Relaxed structures from a DFT study of Al in place of Hf paired with a vacancy of O at the 180° domain wall on (100) in polar orthorhombic (Pca21) Hf0.5Zr0.5O2

They can include metastable forms and reference structures, such as a clean host or a free molecule. Learned potentials proposed many of the starting structures, and made any amorphous part.

The defect with the wall at one place (AlHf31O127Zr32, charge +1), relaxed in r2SCAN+rVV10:
191
Lattice="5.0629 5.039 0 -5.0629 5.039 0 -0.0854 -0.0874 41.9046" pbc="T T T"
Hf -4.987 4.965 0.165
Hf 0.076 4.965 0.164
O -2.864 5.808 0.578
O 2.199 5.808 0.578
O -1.261 3.453 1.245
O -1.261 8.492 1.246
O 1.253 3.618 1.356
O 1.253 8.657 1.355
O -0.511 0.825 1.914
O -0.511 5.864 1.913
Zr -2.451 4.924 2.444
Zr 2.612 4.924 2.444
Hf 0.037 2.59 2.776
Hf 0.037 7.629 2.776
O -3.136 6.673 3.22
O 1.927 6.673 3.22
O -1.201 3.959 3.848
O 3.861 3.959 3.848
O -3.752 3.946 3.986
O 1.311 3.946 3.986
O -0.625 1.581 4.508
O -0.625 6.62 4.507
Zr -2.484 2.569 5.053
Zr 2.579 2.569 5.053
Hf 0.048 4.911 5.392
Hf 0.048 9.95 5.392
O -3.172 5.883 5.874
O 1.891 5.883 5.874
O -1.21 3.536 6.451
O -1.21 8.575 6.451
O 1.305 3.538 6.614
O 1.305 8.577 6.614
O -0.637 0.866 7.134
O -0.637 5.905 7.134
Zr -2.486 4.909 7.674
Zr 2.577 4.909 7.675
Hf 0.042 2.568 8.01
Hf 0.042 7.607 8.01
O -3.182 6.629 8.506
O 1.881 6.629 8.506
O -1.217 3.929 9.073
O 3.846 3.929 9.073
O -3.763 3.934 9.236
O 1.3 3.934 9.236
O -0.637 1.561 9.764
O -0.637 6.6 9.765
Zr -2.495 2.549 10.293
Zr -2.495 7.588 10.293
Hf 0.038 4.893 10.63
Hf 0.038 9.931 10.63
O -3.178 5.86 11.13
O 1.885 5.86 11.13
O -1.221 3.523 11.698
O -1.221 8.562 11.698
O 1.293 3.511 11.848
O 1.293 8.55 11.848
O -0.628 0.836 12.41
O -0.628 5.875 12.411
Zr -2.498 4.888 12.911
Zr 2.565 4.888 12.911
Hf 0.039 2.554 13.248
Hf 0.039 7.594 13.248
O -3.153 6.641 13.731
O 1.91 6.641 13.732
O -1.236 3.891 14.329
O 3.826 3.891 14.331
O -3.784 3.944 14.44
O 1.279 3.944 14.439
O -0.537 1.591 15.087
O -0.538 6.63 15.088
Zr -2.513 2.525 15.519
Zr -2.514 7.563 15.519
Hf 0.056 4.857 15.848
Hf 0.055 9.896 15.85
O -2.887 5.705 16.246
O 2.178 5.704 16.246
O 1.187 3.294 17.004
O -1.33 3.625 17.005
O 1.186 8.332 17.005
O -1.33 8.662 17.011
O 0.174 0.687 17.734
O 0.178 5.725 17.735
Zr -2.731 4.861 18.129
Zr 2.332 4.863 18.128
Hf -0.165 2.53 18.454
Hf -0.166 7.564 18.456
O -2.132 6.653 18.89
O 2.934 6.654 18.888
O -3.961 3.928 19.56
O 1.103 3.929 19.559
O -1.414 3.894 19.695
O 3.645 3.878 19.706
O 0.476 1.562 20.243
O 0.477 6.604 20.25
Zr 2.355 2.525 20.732
Zr 2.362 7.563 20.731
Hf -0.153 4.868 21.069
Hf -0.161 9.896 21.064
O 3.048 5.831 21.579
O -1.995 5.854 21.589
O 1.103 3.509 22.14
O 1.096 8.533 22.144
O -1.417 3.491 22.31
O -1.411 8.542 22.379
O 0.551 0.826 22.822
O 0.53 5.865 22.89
Zr -2.695 4.868 23.335
Zr 2.38 4.882 23.378
Hf -0.135 2.51 23.654
Hf -0.159 7.571 23.728
O 3.134 6.55 24.239
O -1.947 6.541 24.303
O -3.971 3.881 24.724
O 1.107 3.858 24.729
O -1.422 3.882 24.896
O 3.641 3.846 25.076
O 0.592 1.54 25.454
O 0.618 6.556 25.591
Zr 2.42 7.558 26.021
Zr 2.367 2.489 26.058
Hf -0.191 4.818 26.166
Hf -0.1 9.904 26.353
O 3.124 5.867 26.935
O -1.75 5.958 26.941
O -3.757 3.711 27.262
O 1.209 3.861 27.394
O -1.298 3.546 27.537
O -1.139 8.599 27.84
O 0.704 1.059 27.989
Zr -2.669 4.947 28.637
Zr 2.582 4.861 28.722
Hf -0.111 2.619 28.964
Al -0.43 7.803 29.386
O 3.168 6.633 29.466
O -1.971 6.699 29.508
O -4.068 3.973 29.947
O 1.102 4.005 29.985
O -1.45 3.974 30.172
O 3.614 3.94 30.347
O 0.52 6.601 30.396
O 0.532 1.613 30.702
Zr -2.739 2.614 31.198
Zr 2.307 2.568 31.342
Hf -0.172 4.978 31.559
Hf 4.897 4.993 31.64
O -1.968 5.935 32.093
O 3.048 5.964 32.069
O 1.059 3.628 32.632
O 1.077 8.634 32.602
O -1.432 3.593 32.782
O 3.616 3.62 32.867
O 0.535 6.028 33.218
O 0.564 0.96 33.311
Zr -2.682 4.941 33.895
Zr 2.348 4.986 33.894
Hf -0.18 2.633 34.223
Hf -0.181 7.665 34.229
O -1.991 6.664 34.703
O 3.068 6.688 34.697
O 1.079 3.992 35.249
O -3.979 3.984 35.25
O -1.43 3.987 35.427
O 3.627 3.985 35.446
O 0.509 1.617 35.948
O 0.528 6.633 35.924
Zr -2.7 2.607 36.516
Zr 2.36 2.606 36.512
Hf -0.165 4.953 36.856
Hf 4.893 4.956 36.85
O -2.009 5.919 37.321
O 3.05 5.92 37.321
O 1.092 3.586 37.888
O 1.09 8.622 37.883
O -1.428 3.565 38.027
O -1.429 8.605 38.033
O 0.476 0.883 38.61
O 0.478 5.927 38.603
Zr -2.675 4.939 39.13
Zr 2.389 4.938 39.132
Hf -0.196 2.608 39.464
Hf -0.197 7.649 39.464
O -2.147 6.741 39.907
O 2.917 6.742 39.906
O -3.891 3.882 40.522
O 1.172 3.882 40.523
O -1.347 4.099 40.627
O 3.716 4.098 40.63
O 0.147 1.686 41.261
O 0.147 6.724 41.259
Zr -2.683 2.546 41.744
Zr 2.38 2.546 41.745

The defect with the wall at one place (AlHf31O127Zr32, charge +1), relaxed in r2SCAN+rVV10:
191
Lattice="5.0629 5.039 0 -5.0629 5.039 0 -0.0854 -0.0874 41.9046" pbc="T T T"
Hf 0.114 4.906 0.136
Hf 0.115 9.945 0.137
O -2.814 5.749 0.583
O 2.243 5.751 0.584
O -1.229 3.388 1.245
O -1.228 8.425 1.247
O 1.288 3.559 1.361
O 1.288 8.6 1.367
O -0.471 0.76 1.917
O -0.47 5.797 1.921
Zr -2.411 4.867 2.415
Zr 2.65 4.865 2.415
Hf 0.069 2.531 2.746
Hf 0.07 7.567 2.748
O -3.11 6.607 3.232
O 1.959 6.607 3.234
O -1.169 3.893 3.842
O 3.895 3.892 3.841
O -3.717 3.879 4.009
O 1.34 3.896 3.996
O -0.603 1.515 4.511
O -0.603 6.557 4.518
Zr -2.449 2.506 5.028
Zr -2.456 7.545 5.026
Hf 0.069 4.853 5.369
Hf 0.076 9.881 5.364
O -3.153 5.829 5.897
O 1.888 5.852 5.909
O -1.189 3.496 6.432
O -1.181 8.52 6.434
O 1.332 3.476 6.611
O 1.325 8.528 6.681
O -0.647 0.819 7.114
O -0.625 5.857 7.184
Zr 2.608 4.854 7.635
Zr -2.468 4.869 7.679
Hf 0.049 2.496 7.952
Hf 0.074 7.555 8.028
O -3.227 6.533 8.547
O 1.856 6.524 8.61
O -1.192 3.843 9.026
O -1.177 8.905 9.02
O 1.337 3.868 9.195
O -3.726 3.833 9.378
O -0.682 1.524 9.75
O -0.707 6.541 9.889
Zr -2.506 7.547 10.32
Zr -2.451 2.475 10.36
Hf 0.106 4.807 10.464
Hf 0.017 9.893 10.652
O -3.212 5.859 11.238
O 1.66 5.948 11.245
O 3.671 3.702 11.56
O -1.295 3.852 11.692
O 1.213 3.535 11.836
O 1.053 8.59 12.142
O -0.793 1.052 12.286
Zr 2.584 4.937 12.936
Zr -2.666 4.852 13.022
Hf 0.027 2.61 13.264
Al 0.347 7.794 13.687
O -3.254 6.623 13.768
O 1.886 6.691 13.81
O 3.984 3.966 14.247
O -1.185 3.998 14.283
O 1.366 3.966 14.473
O -3.697 3.932 14.649
O -0.605 6.594 14.697
O -0.62 1.606 14.999
Zr -2.408 7.647 15.499
Zr -2.39 2.561 15.643
Hf -4.982 4.987 15.94
Hf 0.087 4.972 15.857
O 1.879 5.931 16.394
O -3.138 5.961 16.371
O -1.144 3.624 16.931
O -1.162 8.629 16.901
O 1.347 3.59 17.085
O -3.701 3.618 17.171
O -0.625 6.025 17.513
O -0.656 0.958 17.605
Zr 2.596 4.937 18.197
Zr -2.433 4.983 18.196
Hf 0.091 2.627 18.521
Hf 0.093 7.659 18.527
O -3.162 6.679 18.999
O 1.898 6.655 19.005
O -1.165 3.988 19.547
O 3.893 3.98 19.548
O 1.344 3.977 19.735
O -3.712 3.975 19.755
O -0.606 1.608 20.237
O -0.626 6.624 20.212
Zr -2.449 2.6 20.817
Zr 2.611 2.601 20.821
Hf -4.98 4.954 21.147
Hf 0.079 4.951 21.152
O -3.15 5.925 21.626
O 1.908 5.925 21.625
O -1.176 3.58 22.183
O -1.175 8.616 22.178
O 1.337 3.577 22.356
O 1.338 8.617 22.364
O -0.609 0.91 22.873
O -0.61 5.953 22.866
Zr -2.457 4.944 23.441
Zr 2.607 4.946 23.439
Hf 0.08 2.603 23.772
Hf 0.081 7.644 23.772
O -3.145 6.67 24.244
O 1.919 6.669 24.245
O -1.182 3.966 24.813
O 3.881 3.966 24.812
O -3.73 3.972 24.975
O 1.333 3.973 24.972
O -0.59 1.605 25.519
O -0.591 6.643 25.518
Zr -2.459 2.591 26.058
Zr 2.603 2.591 26.057
Hf -4.985 4.931 26.393
Hf 0.078 4.931 26.392
O -3.113 5.875 26.848
O 1.949 5.875 26.848
O -1.196 3.579 27.444
O -1.196 8.618 27.443
O 1.318 3.534 27.563
O 1.318 8.573 27.564
O -0.504 0.842 28.201
O -0.504 5.881 28.2
Zr -2.475 4.936 28.667
Zr 2.587 4.935 28.667
Hf 0.101 2.606 28.993
Hf 0.101 7.645 28.993
O -2.86 6.791 29.363
O 2.203 6.791 29.363
O -1.293 3.826 30.117
O 3.77 3.826 30.117
O -3.838 4.156 30.133
O 1.224 4.156 30.133
O 0.199 1.718 30.851
O 0.199 6.757 30.851
Zr -2.686 2.577 31.275
Zr 2.376 2.577 31.276
Hf -0.132 4.915 31.599
Hf 4.931 4.915 31.599
O -2.104 5.815 32
O 2.959 5.815 32
O 1.136 3.496 32.689
O 1.136 8.535 32.689
O -1.381 3.546 32.802
O -1.381 8.584 32.802
O 0.5 0.819 33.366
O 0.5 5.858 33.366
Zr -2.672 4.893 33.873
Zr 2.391 4.893 33.873
Hf -0.133 2.56 34.209
Hf -0.133 7.599 34.209
O -1.996 6.634 34.676
O 3.067 6.634 34.676
O -3.934 3.923 35.285
O 1.129 3.923 35.285
O -1.389 3.926 35.426
O 3.674 3.926 35.427
O 0.533 1.561 35.972
O 0.533 6.599 35.972
Zr -2.662 2.542 36.486
Zr 2.4 2.542 36.486
Hf -0.124 4.881 36.829
Hf -0.124 9.92 36.829
O -1.982 5.846 37.319
O 3.081 5.846 37.319
O 1.135 3.515 37.903
O 1.135 8.554 37.903
O -1.387 3.492 38.026
O -1.386 8.531 38.026
O 0.511 0.809 38.623
O 0.511 5.848 38.623
Zr -2.634 4.874 39.099
Zr 2.429 4.874 39.099
Hf -0.15 2.545 39.438
Hf -0.151 7.584 39.438
O -2.103 6.675 39.91
O 2.961 6.674 39.913
O -3.852 3.824 40.53
O 1.21 3.825 40.53
O -1.311 4.032 40.628
O 3.752 4.032 40.63
O 0.2 1.629 41.266
O 0.195 6.67 41.267
Zr -2.645 2.489 41.713
Zr 2.42 2.489 41.712

The defect with the wall at one place (AlHf31O127Zr32, charge +1), relaxed in r2SCAN+rVV10:
191
Lattice="5.0629 5.039 0 -5.0629 5.039 0 -0.0854 -0.0874 41.9046" pbc="T T T"
Hf 0.088 4.948 0.158
Hf 0.087 9.987 0.158
O -2.848 5.793 0.584
O 2.215 5.792 0.584
O -1.25 3.434 1.25
O -1.25 8.473 1.25
O 1.265 3.602 1.361
O 1.265 8.641 1.361
O -0.496 0.806 1.921
O -0.496 5.845 1.921
Zr -2.437 4.907 2.438
Zr 2.626 4.907 2.438
Hf 0.05 2.573 2.771
Hf 0.05 7.612 2.77
O -3.123 6.655 3.229
O 1.94 6.655 3.229
O -1.188 3.941 3.853
O 3.874 3.941 3.853
O -3.739 3.93 3.992
O 1.324 3.93 3.992
O -0.611 1.565 4.516
O -0.611 6.604 4.516
Zr -2.471 2.551 5.048
Zr -2.471 7.59 5.047
Hf 0.061 4.893 5.388
Hf 0.061 9.932 5.388
O -3.159 5.867 5.885
O 1.904 5.866 5.884
O -1.197 3.521 6.458
O -1.197 8.56 6.458
O 1.318 3.52 6.62
O 1.318 8.559 6.62
O -0.622 0.848 7.144
O -0.622 5.887 7.144
Zr -2.473 4.894 7.67
Zr 2.59 4.893 7.67
Hf 0.055 2.553 8.007
Hf 0.054 7.592 8.007
O -3.169 6.612 8.517
O 1.894 6.612 8.517
O -1.204 3.911 9.081
O 3.859 3.911 9.082
O -3.75 3.921 9.243
O 1.313 3.921 9.242
O -0.623 1.546 9.776
O -0.623 6.585 9.776
Zr -2.482 2.533 10.289
Zr -2.482 7.571 10.29
Hf 0.051 4.875 10.627
Hf 0.051 9.915 10.63
O -3.164 5.843 11.142
O 1.898 5.844 11.142
O -1.208 3.509 11.707
O -1.208 8.547 11.71
O 1.305 3.493 11.853
O 1.306 8.531 11.855
O -0.614 0.819 12.424
O -0.612 5.858 12.423
Zr -2.483 4.873 12.909
Zr 2.576 4.875 12.905
Hf 0.051 2.542 13.249
Hf 0.053 7.578 13.247
O -3.137 6.63 13.741
O 1.924 6.627 13.743
O -1.221 3.876 14.341
O 3.838 3.874 14.348
O -3.771 3.934 14.444
O 1.291 3.938 14.441
O -0.523 1.573 15.101
O -0.519 6.617 15.106
Zr -2.5 2.509 15.518
Zr -2.502 7.551 15.514
Hf 0.059 9.867 15.843
Hf 0.077 4.846 15.857
O -2.875 5.697 16.252
O 2.2 5.681 16.259
O 1.199 3.271 16.99
O -1.317 3.624 17.006
O 1.194 8.308 17.002
O -1.315 8.632 17.057
O 0.197 0.656 17.738
O 0.219 5.718 17.781
Zr -2.745 4.852 18.114
Zr 2.352 4.852 18.142
Hf -0.15 2.495 18.421
Hf -0.156 7.557 18.494
O 2.969 6.62 18.903
O -2.091 6.611 18.969
O -3.968 3.904 19.528
O 1.111 3.883 19.518
O -1.425 3.866 19.641
O 3.646 3.841 19.808
O 0.515 1.583 20.245
O 0.548 6.585 20.372
Zr 2.343 2.511 20.8
Zr 2.392 7.562 20.773
Hf -0.21 4.813 20.916
Hf -0.113 9.897 21.113
O -1.827 5.931 21.641
O 3.08 5.848 21.657
O 1.273 8.719 22.043
O 1.178 3.848 22.16
O -1.323 3.548 22.286
O -1.175 8.589 22.574
O 0.657 1.03 22.76
Zr -2.694 4.94 23.384
Zr 2.558 4.861 23.467
Hf -0.13 2.619 23.713
Al -0.446 7.802 24.122
O 3.143 6.635 24.203
O -1.984 6.694 24.24
O -4.085 3.974 24.706
O 1.086 4.005 24.738
O -1.467 3.969 24.92
O 3.598 3.938 25.086
O 0.501 6.6 25.14
O 0.516 1.616 25.45
Zr 2.307 7.65 25.946
Zr 2.292 2.567 26.085
Hf -0.185 4.976 26.304
Hf 4.885 4.99 26.385
O -1.982 5.935 26.835
O 3.038 5.962 26.813
O 1.048 3.625 27.379
O 1.064 8.631 27.351
O -1.444 3.594 27.533
O 3.604 3.62 27.614
O 0.527 6.028 27.958
O 0.556 0.958 28.053
Zr -2.694 4.94 28.643
Zr 2.336 4.985 28.641
Hf -0.187 2.63 28.968
Hf -0.189 7.663 28.974
O 3.065 6.681 29.445
O -1.993 6.658 29.45
O -3.988 3.983 29.996
O 1.07 3.991 29.994
O -1.439 3.978 30.184
O 3.617 3.977 30.202
O 0.512 1.611 30.683
O 0.532 6.626 30.657
Zr -2.705 2.602 31.268
Zr 2.354 2.601 31.264
Hf -0.172 4.953 31.6
Hf 4.887 4.956 31.595
O -1.999 5.928 32.075
O 3.059 5.929 32.075
O 1.083 3.581 32.63
O 1.081 8.618 32.626
O -1.43 3.58 32.808
O -1.432 8.62 32.815
O 0.522 0.913 33.316
O 0.523 5.957 33.309
Zr -2.7 4.947 33.888
Zr 2.365 4.946 33.89
Hf -0.17 2.603 34.221
Hf -0.171 7.644 34.221
O -2.001 6.664 34.699
O 3.063 6.665 34.698
O -3.971 3.965 35.261
O 1.092 3.965 35.261
O -1.424 3.971 35.43
O 3.638 3.97 35.432
O 0.516 1.595 35.954
O 0.517 6.633 35.952
Zr -2.693 2.589 36.507
Zr 2.37 2.589 36.508
Hf -0.159 4.932 36.846
Hf 4.904 4.932 36.846
O -2.006 5.897 37.323
O 3.057 5.898 37.323
O 1.101 3.566 37.894
O 1.101 8.604 37.893
O -1.419 3.543 38.03
O -1.419 8.583 38.031
O 0.484 0.862 38.614
O 0.484 5.902 38.614
Zr -2.665 4.921 39.123
Zr 2.398 4.921 39.123
Hf -0.184 2.591 39.458
Hf -0.184 7.63 39.458
O -2.134 6.722 39.911
O 2.929 6.722 39.911
O -3.88 3.866 40.528
O 1.182 3.866 40.528
O -1.337 4.079 40.632
O 3.725 4.079 40.632
O 0.162 1.67 41.265
O 0.163 6.709 41.265
Zr -2.671 2.531 41.737
Zr 2.392 2.531 41.737

The defect with the wall at one place (AlHf31O127Zr32, charge +1), relaxed in r2SCAN+rVV10:
191
Lattice="5.0629 5.039 0 -5.0629 5.039 0 -0.0854 -0.0874 41.9046" pbc="T T T"
Hf -4.972 4.947 0.158
Hf 0.091 4.947 0.158
O -2.845 5.793 0.584
O 2.218 5.793 0.584
O -1.246 3.435 1.25
O -1.246 8.474 1.25
O 1.27 3.601 1.361
O 1.27 8.64 1.361
O -0.491 0.807 1.921
O -0.491 5.846 1.921
Zr -2.432 4.908 2.439
Zr 2.631 4.908 2.439
Hf 0.056 2.573 2.772
Hf 0.056 7.612 2.772
O -3.118 6.655 3.231
O 1.945 6.655 3.231
O -1.182 3.942 3.854
O 3.88 3.942 3.854
O -3.733 3.931 3.995
O 1.33 3.931 3.995
O -0.606 1.565 4.518
O -0.606 6.604 4.518
Zr -2.464 2.553 5.051
Zr -2.464 7.592 5.051
Hf 0.067 4.895 5.391
Hf 0.067 9.934 5.391
O -3.154 5.87 5.889
O 1.909 5.87 5.889
O -1.19 3.523 6.46
O -1.19 8.562 6.46
O 1.325 3.523 6.627
O 1.325 8.562 6.627
O -0.617 0.852 7.147
O -0.618 5.891 7.147
Zr -2.465 4.897 7.675
Zr 2.598 4.896 7.676
Hf 0.062 2.554 8.012
Hf 0.062 7.593 8.012
O -3.165 6.612 8.525
O 1.898 6.612 8.525
O -1.196 3.913 9.085
O 3.867 3.914 9.086
O -3.741 3.92 9.255
O 1.322 3.92 9.255
O -0.621 1.546 9.777
O -0.622 6.585 9.777
Zr -2.472 2.536 10.298
Zr -2.473 7.574 10.298
Hf 0.056 4.879 10.635
Hf 0.057 9.919 10.636
O -3.166 5.854 11.156
O 1.896 5.854 11.156
O -1.199 3.514 11.712
O -1.199 8.552 11.715
O 1.315 3.501 11.876
O 1.316 8.54 11.878
O -0.622 0.834 12.413
O -0.62 5.874 12.414
Zr -2.476 4.882 12.921
Zr 2.584 4.882 12.917
Hf 0.057 2.541 13.261
Hf 0.058 7.579 13.259
O -3.159 6.609 13.78
O 1.9 6.606 13.78
O -1.204 3.896 14.341
O 3.857 3.896 14.348
O -3.751 3.917 14.491
O 1.31 3.922 14.487
O -0.606 1.54 15.065
O -0.604 6.585 15.07
Zr -2.478 2.525 15.54
Zr -2.478 7.571 15.539
Hf 0.061 4.862 15.886
Hf 0.049 9.883 15.879
O -3.144 5.816 16.379
O 1.939 5.801 16.385
O -1.217 3.529 16.965
O -1.209 8.541 17.003
O 1.304 3.455 17.061
O 1.29 8.487 17.076
O -0.513 0.753 17.749
O -0.513 5.815 17.79
Zr -2.52 4.895 18.136
Zr 2.578 4.875 18.152
Hf 0.084 2.531 18.453
Hf 0.107 7.588 18.528
O -2.884 6.744 18.919
O 2.189 6.73 18.891
O -1.334 3.762 19.597
O -3.874 4.126 19.608
O 1.196 4.101 19.583
O -1.319 8.76 19.738
O 0.191 1.738 20.393
O 0.328 6.686 20.521
Zr 2.288 2.549 20.811
Zr 2.358 7.565 20.811
Hf -0.219 4.816 20.929
Hf -0.117 9.905 21.128
O -2.02 5.859 21.503
O 2.966 5.787 21.605
O 1.22 8.645 22.112
O 1.129 3.804 22.202
O -1.354 3.588 22.304
O -1.229 8.585 22.537
O 0.584 0.972 22.804
Zr -2.726 4.928 23.383
Zr 2.528 4.859 23.466
Hf -0.15 2.619 23.712
Al -0.442 7.805 24.079
O 3.113 6.64 24.174
O -1.985 6.684 24.188
O -4.089 3.976 24.726
O 1.078 4.002 24.747
O -1.475 3.956 24.922
O 3.597 3.93 25.06
O 0.485 6.598 25.12
O 0.506 1.618 25.448
Zr 2.296 7.642 25.941
Zr 2.29 2.567 26.068
Hf -0.192 4.97 26.296
Hf 4.882 4.98 26.376
O -1.994 5.929 26.815
O 3.028 5.95 26.794
O 1.048 3.614 27.373
O 1.062 8.621 27.352
O -1.446 3.592 27.529
O 3.603 3.613 27.599
O 0.521 6.021 27.948
O 0.545 0.946 28.048
Zr -2.698 4.936 28.636
Zr 2.334 4.977 28.631
Hf -0.189 2.624 28.959
Hf -0.19 7.658 28.967
O -1.998 6.654 29.439
O 3.06 6.676 29.434
O -3.989 3.979 29.992
O 1.068 3.987 29.986
O -1.441 3.973 30.178
O 3.617 3.972 30.192
O 0.529 6.622 30.65
O 0.51 1.607 30.676
Zr -2.707 2.597 31.261
Zr 2.352 2.597 31.257
Hf -0.173 4.948 31.593
Hf 4.886 4.951 31.588
O -2.001 5.924 32.067
O 3.058 5.924 32.067
O 1.083 3.577 32.624
O 1.081 8.613 32.62
O -1.431 3.576 32.803
O -1.432 8.616 32.808
O 0.521 0.909 33.31
O 0.522 5.952 33.303
Zr -2.7 4.943 33.883
Zr 2.364 4.942 33.884
Hf -0.17 2.599 34.216
Hf -0.171 7.64 34.215
O -2.001 6.66 34.694
O 3.063 6.661 34.693
O -3.971 3.962 35.255
O 1.092 3.962 35.256
O -1.424 3.967 35.426
O 3.639 3.967 35.428
O 0.517 1.592 35.949
O 0.517 6.63 35.947
Zr -2.692 2.586 36.503
Zr 2.37 2.586 36.504
Hf -0.158 4.929 36.842
Hf 4.905 4.929 36.843
O -2.005 5.895 37.32
O 3.058 5.895 37.32
O 1.103 3.564 37.89
O 1.103 8.602 37.89
O -1.417 3.541 38.028
O -1.417 8.58 38.029
O 0.485 0.86 38.611
O 0.485 5.899 38.611
Zr -2.663 4.919 39.12
Zr 2.4 4.919 39.12
Hf -0.182 2.589 39.456
Hf -0.182 7.628 39.456
O -2.133 6.72 39.909
O 2.93 6.721 39.909
O -3.877 3.865 40.527
O 1.185 3.865 40.527
O -1.335 4.078 40.63
O 3.728 4.078 40.63
O 0.163 1.668 41.264
O 0.163 6.707 41.264
Zr -2.666 2.531 41.736
Zr 2.397 2.531 41.736

The defect with the wall at one place (AlHf31O127Zr32, charge +1), relaxed in r2SCAN+rVV10:
191
Lattice="5.0629 5.039 0 -5.0629 5.039 0 -0.0854 -0.0874 41.9046" pbc="T T T"
Hf -4.948 4.953 0.16
Hf 0.115 4.953 0.16
O -2.828 5.794 0.583
O 2.235 5.794 0.583
O -1.231 3.436 1.249
O -1.231 8.475 1.249
O 1.284 3.603 1.363
O 1.284 8.641 1.363
O -0.48 0.808 1.918
O -0.48 5.847 1.918
Zr -2.423 4.908 2.442
Zr 2.64 4.908 2.442
Hf 0.061 2.574 2.776
Hf 0.061 7.613 2.776
O -3.116 6.653 3.231
O 1.947 6.653 3.231
O -1.183 3.939 3.856
O 3.88 3.939 3.856
O -3.734 3.928 4.001
O 1.329 3.928 4.001
O -0.611 1.562 4.516
O -0.612 6.6 4.516
Zr -2.471 2.548 5.057
Zr -2.471 7.587 5.057
Hf 0.057 4.891 5.398
Hf 0.057 9.93 5.398
O -3.169 5.868 5.893
O 1.894 5.868 5.893
O -1.207 3.52 6.464
O -1.207 8.559 6.464
O 1.307 3.52 6.637
O 1.307 8.559 6.637
O -0.642 0.848 7.147
O -0.642 5.887 7.147
Zr -2.488 4.892 7.686
Zr 2.575 4.892 7.686
Hf 0.035 2.549 8.021
Hf 0.035 7.588 8.021
O -3.2 6.6 8.533
O 1.863 6.6 8.533
O -1.229 3.904 9.091
O 3.833 3.904 9.09
O -3.775 3.909 9.272
O 1.288 3.909 9.272
O -0.665 1.534 9.778
O -0.665 6.573 9.778
Zr -2.513 2.523 10.313
Zr -2.513 7.561 10.312
Hf 0.011 4.87 10.648
Hf 0.012 9.909 10.648
O -3.222 5.851 11.17
O 1.839 5.852 11.171
O -1.25 3.506 11.72
O -1.249 8.545 11.718
O 1.264 3.497 11.904
O 1.264 8.536 11.905
O -0.691 0.832 12.412
O -0.692 5.869 12.412
Zr -2.533 4.873 12.94
Zr 2.53 4.872 12.939
Hf -0.009 2.529 13.276
Hf -0.009 7.565 13.275
O -3.25 6.579 13.803
O 1.816 6.577 13.807
O 3.791 3.877 14.344
O -1.274 3.878 14.352
O -3.82 3.89 14.537
O 1.243 3.896 14.538
O -0.712 1.51 15.052
O -0.709 6.548 15.051
Zr -2.556 2.503 15.568
Zr 2.506 2.503 15.566
Hf -0.033 4.845 15.909
Hf -0.028 9.885 15.899
O -3.26 5.827 16.437
O 1.789 5.842 16.459
O -1.294 3.487 16.981
O -1.289 8.531 16.959
O 1.213 3.465 17.16
O 1.225 8.509 17.168
O -0.722 0.806 17.708
O -0.732 5.84 17.713
Zr 2.498 4.846 18.194
Zr -2.582 4.864 18.199
Hf -0.053 2.506 18.533
Hf -0.027 7.543 18.531
O 1.784 6.533 19.148
O -3.318 6.566 19.075
O -1.314 3.843 19.605
O 3.769 3.825 19.556
O 1.228 3.885 19.744
O -3.842 3.856 19.762
O -0.659 6.581 20.414
O -0.811 1.537 20.463
Zr -2.519 7.541 20.855
Zr 2.383 7.56 20.907
Hf -0.026 4.773 21.037
Hf 0.051 9.923 21.129
O -3.021 5.671 21.475
O 1.6 5.846 21.843
O 3.638 3.857 22.137
O 1.14 3.33 22.283
O -1.371 3.776 22.299
O 1.04 8.33 22.444
O 0.174 0.738 23.018
Zr 2.485 4.891 23.441
Zr -2.782 5.015 23.433
Hf -0.153 2.593 23.731
O -1.575 6.61 23.699
Al -0.096 7.795 23.913
O 3.055 6.704 24.116
O 1.178 4.028 24.766
O 3.768 3.837 24.893
O -1.357 3.934 24.945
O -3.921 4.022 24.869
O 0.597 6.642 25.2
O 0.737 1.603 25.37
Zr -2.667 2.619 25.967
Zr 2.433 2.661 26.043
Hf -0.09 5.006 26.267
Hf -0.063 10.004 26.339
O 3.151 5.925 26.734
O -1.908 5.966 26.712
O 1.172 3.615 27.35
O 1.163 8.627 27.395
O -1.34 3.634 27.539
O -1.343 8.663 27.552
O 0.632 0.961 28.008
O 0.623 6.015 27.962
Zr -2.609 4.961 28.617
Zr 2.441 4.989 28.611
Hf -0.09 2.64 28.941
Hf -0.078 7.673 28.958
O -1.909 6.682 29.401
O 3.148 6.696 29.403
O -3.886 4.008 29.99
O 1.168 4.005 29.967
O -1.344 3.988 30.168
O 3.716 3.989 30.164
O 0.615 6.646 30.646
O 0.599 1.622 30.655
Zr -2.615 2.62 31.25
Zr 2.441 2.616 31.238
Hf -0.088 4.966 31.579
Hf 4.975 4.968 31.577
O -1.922 5.941 32.047
O 3.14 5.939 32.049
O 1.165 3.59 32.605
O 1.164 8.626 32.61
O -1.349 3.595 32.793
O -1.351 8.632 32.79
O 0.598 0.925 33.297
O 0.596 5.965 33.295
Zr -2.627 4.956 33.874
Zr 2.437 4.954 33.872
Hf -0.1 2.611 34.208
Hf -0.101 7.652 34.206
O -1.935 6.675 34.682
O 3.128 6.675 34.681
O -3.906 3.976 35.244
O 1.157 3.975 35.242
O -1.36 3.978 35.417
O 3.703 3.978 35.417
O 0.576 1.603 35.941
O 0.576 6.641 35.94
Zr -2.636 2.599 36.496
Zr 2.427 2.599 36.496
Hf -0.105 4.943 36.837
Hf 4.958 4.942 36.837
O -1.956 5.906 37.313
O 3.107 5.906 37.313
O 1.149 3.573 37.88
O 1.149 8.612 37.881
O -1.371 3.553 38.022
O -1.371 8.592 38.022
O 0.529 0.871 38.607
O 0.528 5.91 38.606
Zr -2.623 4.925 39.117
Zr 2.44 4.926 39.117
Hf -0.146 2.596 39.454
Hf -0.146 7.635 39.454
O -2.098 6.727 39.907
O 2.965 6.727 39.907
O -3.847 3.872 40.521
O 1.216 3.872 40.521
O -1.304 4.084 40.628
O 3.759 4.084 40.627
O 0.196 1.674 41.26
O 0.196 6.713 41.26
Zr -2.647 2.532 41.736
Zr 2.416 2.532 41.736
